Relaxed structures from a DFT study of Ti on Al's site at the superlattice intrinsic stacking fault on (111) in Al3Sc (Pm-3m)

They can include metastable forms and reference structures, such as a clean host or a free molecule. Learned potentials proposed many of the starting structures, and made any amorphous part.

A guest at one site (Al89Sc30Ti, net moment 2 μB), relaxed in r2SCAN:
120
Lattice="8.6692 -5.0052 0 0 10.0104 0 -2.8897 -1.6684 23.5511" pbc="T T T"
Sc 5.777 -3.33 1.21
Al 1.442 -0.827 1.21
Al 4.332 -0.827 1.209
Al 7.221 -0.826 1.213
Al -0.003 1.674 1.212
Sc 2.887 1.675 1.211
Al 5.777 1.674 1.212
Al 1.442 4.178 1.211
Al 4.332 4.178 1.211
Al 7.222 4.178 1.21
Sc -0.003 6.681 1.21
Al 2.887 6.682 1.21
Al 7.223 -4.166 3.57
Sc 2.888 -1.662 3.565
Al 5.778 -1.661 3.571
Al 1.443 0.84 3.57
Al 4.334 0.84 3.569
Al 7.222 0.84 3.569
Sc -0.001 3.343 3.568
Al 2.889 3.344 3.571
Sc 5.778 3.342 3.567
Al 1.444 5.846 3.569
Al 4.334 5.846 3.57
Al -0.002 8.35 3.57
Al 4.334 -2.496 5.923
Al 7.225 -2.496 5.927
Sc -0.004 0.009 5.942
Al 2.889 0.003 5.925
Sc 5.782 0.008 5.938
Al 1.442 2.509 5.931
Al 4.338 2.51 5.927
Al 7.223 2.512 5.931
Al 0.001 5.01 5.928
Sc 2.889 5.008 5.939
Al 5.78 5.009 5.928
Al 1.448 7.517 5.924
Sc 5.78 -3.329 8.283
Al 1.449 -0.827 8.267
Al 4.34 -0.829 8.269
Al 7.237 -0.831 8.287
Al 0.004 1.666 8.307
Sc 2.897 1.672 8.283
Al 5.789 1.688 8.288
Al 1.439 4.167 8.29
Al 4.347 4.17 8.287
Al 7.234 4.179 8.31
Sc 0.011 6.679 8.282
Al 2.895 6.678 8.267
Al 7.303 -4.21 10.637
Sc 2.921 -1.68 10.59
Al 5.79 -1.587 10.632
Al 4.405 0.795 10.622
Al 7.152 0.805 10.618
Al 2.884 3.425 10.617
Al 1.519 5.808 10.621
Al 4.276 5.799 10.634
Al 1.401 0.785 10.654
Sc 5.773 3.341 10.665
Sc 0 3.352 10.665
Al 0.026 8.416 10.652
Al 2.892 -3.383 12.98
Sc 5.815 -3.351 12.956
Ti 1.528 -0.873 12.961
Al -1.288 -0.793 12.979
Al 4.38 -0.804 12.978
Al 0.05 1.523 12.98
Al 5.776 1.578 12.981
Sc 2.909 1.723 12.957
Al -1.535 4.206 12.982
Al 1.526 4.228 12.98
Al 4.264 4.242 12.981
Sc -0.033 6.639 12.956
Al 4.351 -4.167 15.321
Al 5.788 -1.677 15.324
Al 0.019 -1.648 15.29
Al -1.441 0.837 15.326
Al 1.442 0.815 15.288
Al 4.321 0.841 15.328
Sc -0.006 3.347 15.311
Al 2.882 3.332 15.336
Sc 5.771 3.342 15.311
Al -1.44 5.855 15.334
Al 1.435 5.852 15.328
Sc 2.917 -1.681 15.385
Al 5.778 -4.995 17.684
Al 1.429 -2.496 17.692
Al 4.343 -2.502 17.705
Sc -0.006 0.01 17.683
Al 2.881 0.02 17.691
Sc 5.773 0.01 17.669
Al -1.449 2.508 17.685
Al 1.443 2.506 17.675
Al 4.331 2.514 17.685
Al -0.007 5.011 17.684
Sc 2.884 5.015 17.669
Al -1.443 7.517 17.675
Al 2.887 -3.331 20.043
Al -1.449 -0.826 20.045
Al 1.439 -0.824 20.045
Al 4.334 -0.824 20.045
Al -0.003 1.677 20.044
Sc 2.885 1.679 20.046
Al 5.775 1.676 20.039
Al -1.448 4.18 20.041
Al 1.441 4.181 20.04
Al 4.331 4.18 20.041
Sc -0.006 6.683 20.045
Sc 5.779 -3.329 20.053
Al 4.331 -4.164 22.404
Al -0.003 -1.66 22.402
Sc 2.888 -1.66 22.403
Al 5.777 -1.659 22.403
Al -1.445 0.842 22.404
Al 1.442 0.843 22.403
Al 4.333 0.842 22.402
Sc -0.002 3.346 22.403
Al 2.887 3.346 22.401
Sc 5.777 3.345 22.403
Al -1.448 5.848 22.402
Al 1.443 5.847 22.401

A guest at one site (Al89Sc30Ti, net moment 1.8 μB), relaxed in r2SCAN:
120
Lattice="8.6692 -5.0052 0 0 10.0104 0 -2.8897 -1.6684 23.5511" pbc="T T T"
Sc 5.778 -3.33 1.217
Al 1.444 -0.828 1.213
Al 4.332 -0.828 1.212
Al 7.224 -0.828 1.213
Al 0 1.674 1.213
Sc 2.889 1.675 1.215
Al 5.778 1.675 1.213
Al 1.443 4.177 1.213
Al 4.334 4.178 1.214
Al 7.224 4.177 1.212
Sc -0.002 6.679 1.215
Al 2.889 6.68 1.215
Al 7.227 -4.167 3.574
Sc 2.89 -1.663 3.569
Al 5.78 -1.661 3.574
Al 1.445 0.839 3.572
Al 4.336 0.838 3.574
Al 7.225 0.839 3.574
Sc 0.001 3.342 3.57
Al 2.889 3.343 3.574
Sc 5.78 3.342 3.569
Al 1.446 5.845 3.575
Al 4.335 5.845 3.574
Al 0 8.348 3.575
Al 4.334 -2.496 5.932
Al 7.229 -2.496 5.933
Sc 0.001 0.004 5.944
Al 2.892 0.002 5.931
Sc 5.782 0.004 5.945
Al 1.444 2.509 5.932
Al 4.34 2.508 5.93
Al 7.225 2.508 5.932
Al 0.003 5.008 5.934
Sc 2.893 5.01 5.945
Al 5.782 5.008 5.934
Al 1.449 7.513 5.931
Sc 5.785 -3.327 8.298
Al 1.456 -0.836 8.282
Al 4.336 -0.831 8.288
Al 7.236 -0.832 8.288
Al 0.005 1.681 8.284
Sc 2.895 1.674 8.29
Al 5.786 1.678 8.287
Al 1.442 4.173 8.287
Al 4.348 4.175 8.283
Al 7.222 4.173 8.287
Sc 0.003 6.677 8.296
Al 2.894 6.688 8.283
Al 7.307 -4.213 10.629
Sc 2.895 -1.667 10.639
Al 5.785 -1.574 10.646
Al 1.38 0.794 10.621
Al 4.412 0.797 10.614
Al 7.153 0.794 10.647
Sc 0.012 3.337 10.646
Sc 5.787 3.345 10.64
Al 2.897 3.424 10.621
Al 1.526 5.8 10.629
Al 4.271 5.801 10.626
Al 0.008 8.426 10.625
Sc 5.794 -3.354 12.947
Sc 2.88 1.679 12.924
Sc 0.026 6.679 12.95
Al 2.906 -3.418 12.965
Al -1.361 -0.798 12.965
Al 1.392 -0.785 12.974
Al 4.394 -0.793 12.988
Al 0.008 1.591 12.985
Al 5.78 1.604 12.989
Al -1.501 4.21 12.986
Al 1.521 4.213 12.985
Al 4.272 4.203 12.974
Al 4.347 -4.165 15.32
Al 0.005 -1.675 15.323
Sc 2.87 -1.707 15.316
Al 5.772 -1.648 15.315
Al 1.5 0.849 15.333
Ti 4.356 0.826 15.284
Al -1.44 0.856 15.324
Sc 0.005 3.337 15.321
Al 2.909 3.288 15.335
Sc 5.807 3.378 15.316
Al -1.461 5.843 15.313
Al 1.432 5.83 15.325
Al 2.905 0.032 17.643
Al 4.32 2.481 17.644
Al 5.774 -5.002 17.69
Al 1.444 -2.491 17.691
Al 4.337 -2.492 17.679
Sc -0.011 0.004 17.671
Sc 5.804 -0.007 17.707
Al -1.445 2.503 17.678
Al 1.447 2.507 17.683
Al 0.006 5.013 17.678
Sc 2.886 5.022 17.67
Al -1.448 7.509 17.681
Al 2.885 -3.332 20.046
Sc 5.774 -3.33 20.045
Al -1.446 -0.824 20.046
Al 1.446 -0.823 20.036
Al 4.325 -0.824 20.044
Al -0.003 1.674 20.044
Al 5.772 1.68 20.044
Al 1.444 4.181 20.045
Al 4.331 4.175 20.036
Sc -0.003 6.685 20.045
Sc 2.883 1.679 20.053
Al -1.442 4.176 20.053
Al 4.333 -4.163 22.404
Al -0.002 -1.659 22.402
Sc 2.887 -1.659 22.403
Al 5.778 -1.662 22.404
Al -1.446 0.841 22.404
Al 1.442 0.842 22.406
Al 4.331 0.844 22.405
Sc -0.001 3.345 22.407
Al 2.888 3.346 22.405
Sc 5.776 3.346 22.402
Al -1.445 5.848 22.405
Al 1.445 5.847 22.403

A guest at one site (Al89Sc30Ti, net moment 2 μB), relaxed in r2SCAN:
120
Lattice="8.6692 -5.0052 0 0 10.0104 0 -2.8897 -1.6684 23.5511" pbc="T T T"
Sc 5.772 -3.327 1.215
Al 1.441 -0.825 1.214
Al 4.329 -0.824 1.213
Al 7.219 -0.826 1.215
Al -0.006 1.677 1.214
Sc 2.882 1.678 1.215
Al 5.775 1.676 1.214
Al 1.438 4.18 1.216
Al 4.328 4.181 1.216
Al 7.222 4.181 1.213
Sc -0.005 6.682 1.221
Al 2.885 6.684 1.217
Al 7.224 -4.166 3.575
Sc 2.888 -1.661 3.575
Al 5.778 -1.66 3.574
Al 1.442 0.84 3.573
Al 4.334 0.84 3.575
Al 7.221 0.84 3.575
Sc -0.002 3.344 3.575
Al 2.888 3.346 3.575
Sc 5.778 3.343 3.571
Al 1.445 5.846 3.577
Al 4.332 5.846 3.574
Al -0.002 8.351 3.576
Al 4.335 -2.497 5.933
Al 7.229 -2.496 5.933
Sc 0.003 0.005 5.946
Al 2.893 0.003 5.934
Sc 5.783 0.004 5.946
Al 1.446 2.509 5.934
Al 4.339 2.509 5.933
Al 7.225 2.51 5.934
Al 0.002 5.007 5.935
Sc 2.892 5.01 5.946
Al 5.782 5.006 5.933
Al 1.45 7.515 5.934
Sc 5.787 -3.332 8.291
Al 1.458 -0.834 8.286
Al 4.334 -0.834 8.289
Al 7.239 -0.835 8.288
Al 0.007 1.679 8.287
Sc 2.897 1.673 8.292
Al 5.786 1.681 8.286
Al 1.445 4.17 8.29
Al 4.349 4.171 8.286
Al 7.223 4.169 8.288
Sc 0.008 6.677 8.292
Al 2.898 6.685 8.287
Al 7.303 -4.213 10.627
Al 5.79 -1.586 10.629
Al 1.381 0.792 10.629
Al 4.417 0.792 10.624
Al 7.163 0.793 10.63
Al 2.9 3.424 10.629
Al 1.527 5.8 10.628
Al 4.276 5.802 10.625
Al 0.008 8.423 10.625
Sc 2.899 -1.665 10.651
Sc 0.012 3.337 10.655
Sc 5.788 3.337 10.65
Sc 2.909 1.663 12.938
Al 2.905 -3.421 12.968
Sc 5.795 -3.34 12.955
Al -1.36 -0.796 12.968
Al 1.382 -0.79 12.98
Al 4.42 -0.797 12.975
Al 0.019 1.58 12.976
Al 5.796 1.584 12.976
Al -1.509 4.214 12.97
Al 1.535 4.207 12.975
Al 4.272 4.213 12.979
Sc 0.015 6.67 12.954
Al 4.348 -4.175 15.306
Al 0.014 -1.67 15.308
Sc 2.901 -1.682 15.304
Al 5.782 -1.677 15.327
Al -1.436 0.841 15.322
Al 4.34 0.835 15.314
Al 1.474 0.86 15.348
Sc -0.012 3.347 15.279
Al 2.886 3.305 15.349
Sc 5.8 3.339 15.304
Al -1.431 5.849 15.325
Al 1.447 5.835 15.322
Al 5.783 -4.998 17.675
Al 1.445 -2.501 17.676
Al 4.347 -2.484 17.678
Sc -0.019 -0.033 17.661
Al 2.882 0.037 17.665
Sc 5.782 0.005 17.667
Al -1.406 2.513 17.691
Ti 1.45 2.505 17.687
Al 4.304 2.5 17.666
Al 0.016 4.975 17.69
Sc 2.915 5.048 17.662
Al -1.448 7.496 17.677
Al 2.879 -3.335 20.049
Sc 5.761 -3.331 20.049
Al -1.447 -0.816 20.048
Al 1.44 -0.815 20.036
Al 4.334 -0.832 20.035
Al 0.004 1.697 20.013
Al 5.783 1.677 20.034
Al -1.45 4.181 20.044
Al 1.429 4.162 20.013
Al 4.322 4.176 20.036
Sc -0.008 6.697 20.049
Sc 2.911 1.664 20.08
Al 4.328 -4.157 22.409
Al -0.01 -1.658 22.408
Sc 2.88 -1.656 22.4
Al 5.771 -1.657 22.405
Al -1.447 0.846 22.398
Al 1.429 0.847 22.408
Al 4.336 0.842 22.417
Sc -0.012 3.352 22.415
Al 2.877 3.354 22.406
Sc 5.772 3.351 22.4
Al 1.44 5.846 22.398
Al -1.452 5.852 22.407

A guest at one site (Al89Sc30Ti, net moment 2 μB), relaxed in r2SCAN:
120
Lattice="8.6692 -5.0052 0 0 10.0104 0 -2.8897 -1.6684 23.5511" pbc="T T T"
Sc 5.768 -3.326 1.214
Al 1.441 -0.822 1.21
Al 4.318 -0.822 1.217
Al 7.224 -0.828 1.227
Al -0.01 1.678 1.216
Sc 2.877 1.683 1.226
Al 5.766 1.685 1.218
Al 1.435 4.183 1.216
Al 4.328 4.177 1.21
Al 7.216 4.184 1.219
Sc -0.01 6.686 1.214
Al 2.879 6.683 1.22
Al 7.221 -4.165 3.576
Sc 2.882 -1.658 3.574
Al 5.775 -1.659 3.577
Al 1.437 0.843 3.577
Al 4.329 0.843 3.578
Al 7.22 0.843 3.576
Sc -0.005 3.344 3.578
Al 2.884 3.349 3.578
Sc 5.772 3.347 3.573
Al 1.441 5.848 3.577
Al 4.328 5.848 3.575
Al -0.007 8.353 3.575
Al 4.331 -2.495 5.936
Al 7.225 -2.494 5.935
Sc -0.002 0.007 5.949
Al 2.888 0.006 5.935
Sc 5.778 0.007 5.949
Al 1.442 2.511 5.936
Al 4.336 2.511 5.934
Al 7.222 2.511 5.936
Al -0.001 5.01 5.937
Al 5.778 5.01 5.934
Al 1.444 7.515 5.933
Sc 2.888 5.012 5.952
Sc 5.784 -3.331 8.294
Al 1.456 -0.832 8.288
Al 4.331 -0.833 8.29
Al 7.235 -0.831 8.289
Al 0.003 1.682 8.288
Sc 2.895 1.675 8.295
Al 5.784 1.682 8.288
Al 1.44 4.173 8.291
Al 4.345 4.173 8.288
Al 7.22 4.172 8.29
Sc 0.005 6.679 8.294
Al 2.894 6.687 8.288
Al 7.303 -4.21 10.626
Al 5.786 -1.581 10.628
Al 1.381 0.796 10.629
Al 4.413 0.796 10.628
Al 7.161 0.797 10.631
Al 2.896 3.422 10.63
Al 1.522 5.8 10.628
Al 4.269 5.801 10.628
Al 0.006 8.427 10.628
Sc 2.898 -1.666 10.65
Sc 0.007 3.339 10.651
Sc 5.788 3.341 10.65
Sc 5.788 -3.337 12.946
Al 2.901 -3.421 12.974
Al -1.365 -0.793 12.975
Al 1.384 -0.793 12.974
Al 4.417 -0.792 12.973
Al 0.01 1.585 12.976
Al 5.79 1.589 12.978
Sc 2.901 1.668 12.954
Al -1.504 4.213 12.976
Al 1.524 4.211 12.977
Al 4.275 4.21 12.976
Sc 0.012 6.674 12.955
Al 4.355 -4.17 15.314
Al 0.016 -1.684 15.318
Sc 2.905 -1.675 15.3
Al 5.793 -1.68 15.317
Al -1.446 0.839 15.306
Al 1.471 0.834 15.315
Al 4.334 0.834 15.324
Sc 0.015 3.333 15.315
Al 2.904 3.328 15.315
Sc 5.794 3.33 15.316
Al -1.424 5.839 15.313
Al 1.448 5.845 15.324
Sc -0.014 0.015 17.627
Al 5.783 -5.002 17.68
Al 1.466 -2.485 17.705
Al 4.346 -2.504 17.671
Al 2.892 -0.018 17.703
Sc 5.804 0.004 17.656
Al -1.44 2.507 17.681
Al 1.457 2.494 17.679
Al 4.342 2.494 17.667
Al 0.017 5.013 17.666
Sc 2.904 4.992 17.657
Al -1.425 7.512 17.679
Al 2.881 -3.302 20.026
Sc 5.782 -3.331 20.042
Ti 1.45 -0.831 20.038
Al 4.305 -0.834 20.026
Sc 2.916 1.713 20.042
Al 5.783 1.67 20.038
Al -1.454 4.162 20.038
Al 1.45 4.177 20.04
Al 4.345 4.194 20.037
Sc -0.019 6.639 20.043
Al -1.405 -0.823 20.052
Al 0.016 1.639 20.05
Al 4.333 -4.167 22.398
Sc 2.908 -1.671 22.437
Al 5.781 -1.658 22.398
Al 0.004 -1.638 22.374
Al -1.451 0.845 22.408
Al 1.427 0.825 22.373
Al 4.325 0.839 22.4
Al 2.879 3.343 22.412
Sc 5.762 3.343 22.407
Sc -0.008 3.36 22.407
Al -1.449 5.856 22.413
Al 1.441 5.856 22.4

A guest at one site (Al89Sc30Ti, net moment 2 μB), relaxed in r2SCAN:
120
Lattice="8.6692 -5.0052 0 0 10.0104 0 -2.8897 -1.6684 23.5511" pbc="T T T"
Sc 5.771 -3.314 1.22
Al 1.435 -0.83 1.211
Al 4.331 -0.818 1.222
Al 7.221 -0.818 1.211
Al -0.011 1.672 1.223
Sc 2.872 1.673 1.22
Al 5.784 1.698 1.186
Al 1.443 4.173 1.207
Al 4.329 4.181 1.218
Al 7.206 4.16 1.182
Al 2.892 6.683 1.209
Sc 0.019 6.668 1.25
Al 7.22 -4.166 3.572
Sc 2.881 -1.655 3.572
Al 5.77 -1.657 3.582
Al 1.437 0.846 3.581
Al 4.333 0.845 3.573
Al 7.209 0.846 3.578
Sc -0.01 3.347 3.572
Al 2.881 3.349 3.578
Sc 5.767 3.352 3.584
Al 1.446 5.845 3.59
Al 4.326 5.851 3.578
Al -0.012 8.361 3.579
Al 4.329 -2.492 5.938
Al 7.222 -2.492 5.936
Sc -0.007 0.01 5.949
Al 2.884 0.007 5.936
Al 1.439 2.512 5.937
Al 4.332 2.513 5.938
Al 7.217 2.514 5.939
Al -0.003 5.011 5.936
Al 5.775 5.013 5.94
Al 1.445 7.519 5.936
Sc 5.774 0.01 5.95
Sc 2.887 5.014 5.954
Sc 5.781 -3.328 8.3
Al 1.453 -0.83 8.289
Al 4.326 -0.832 8.291
Al 7.232 -0.831 8.29
Al 0.001 1.684 8.289
Sc 2.891 1.676 8.3
Al 5.781 1.685 8.29
Al 1.437 4.174 8.293
Al 4.343 4.175 8.291
Al 7.217 4.175 8.292
Sc 0.002 6.681 8.296
Al 2.891 6.69 8.29
Al 7.301 -4.209 10.63
Al 5.783 -1.579 10.63
Al 1.377 0.798 10.632
Al 4.409 0.797 10.631
Al 7.156 0.798 10.631
Al 2.892 3.424 10.632
Al 1.519 5.803 10.631
Al 4.265 5.803 10.632
Al 0.003 8.429 10.631
Sc 2.893 -1.664 10.653
Sc 0.004 3.341 10.653
Sc 5.783 3.341 10.655
Al 2.896 -3.415 12.979
Sc 5.785 -3.335 12.951
Al -1.368 -0.792 12.978
Al 1.381 -0.791 12.979
Al 4.411 -0.792 12.977
Al 0.007 1.587 12.977
Al 5.786 1.588 12.978
Sc 2.895 1.671 12.955
Al -1.511 4.215 12.977
Al 1.522 4.215 12.976
Al 4.269 4.216 12.979
Sc 0.005 6.676 12.952
Al 4.351 -4.167 15.318
Al 0.009 -1.677 15.321
Sc 2.9 -1.671 15.314
Al 5.787 -1.679 15.317
Al -1.444 0.837 15.319
Al 1.459 0.838 15.318
Al 4.337 0.837 15.318
Sc 0.006 3.336 15.307
Al 2.897 3.329 15.32
Sc 5.79 3.335 15.313
Al -1.428 5.844 15.315
Al 1.446 5.844 15.319
Al 5.793 -5.003 17.669
Al 1.454 -2.507 17.67
Al 4.347 -2.5 17.679
Sc 0.014 -0.004 17.663
Al 2.906 -0.007 17.672
Sc 5.796 -0.005 17.651
Al -1.435 2.498 17.672
Al 1.452 2.505 17.661
Al 4.354 2.499 17.672
Al 0.014 5.007 17.672
Sc 2.905 5.005 17.663
Al -1.436 7.505 17.678
Al 2.906 -3.332 20.025
Sc 5.792 -3.349 20.033
Al -1.435 -0.841 20.026
Al 1.459 -0.827 20.038
Al 0.003 1.667 20.04
Sc 2.875 1.684 20.004
Al -1.437 4.173 20.032
Al 1.452 4.179 20.041
Al 4.342 4.166 20.038
Sc 0.023 6.679 20.033
Al 4.357 -0.814 20.066
Al 5.78 1.649 20.064
Al 4.338 -4.166 22.401
Al 0.003 -1.663 22.4
Sc 2.871 -1.701 22.4
Al 5.771 -1.631 22.388
Al 1.482 0.845 22.413
Ti 4.337 0.838 22.399
Al -1.432 0.854 22.4
Sc 0.004 3.342 22.399
Al 2.905 3.31 22.412
Sc 5.805 3.38 22.399
Al -1.476 5.839 22.389
Al 1.439 5.829 22.4
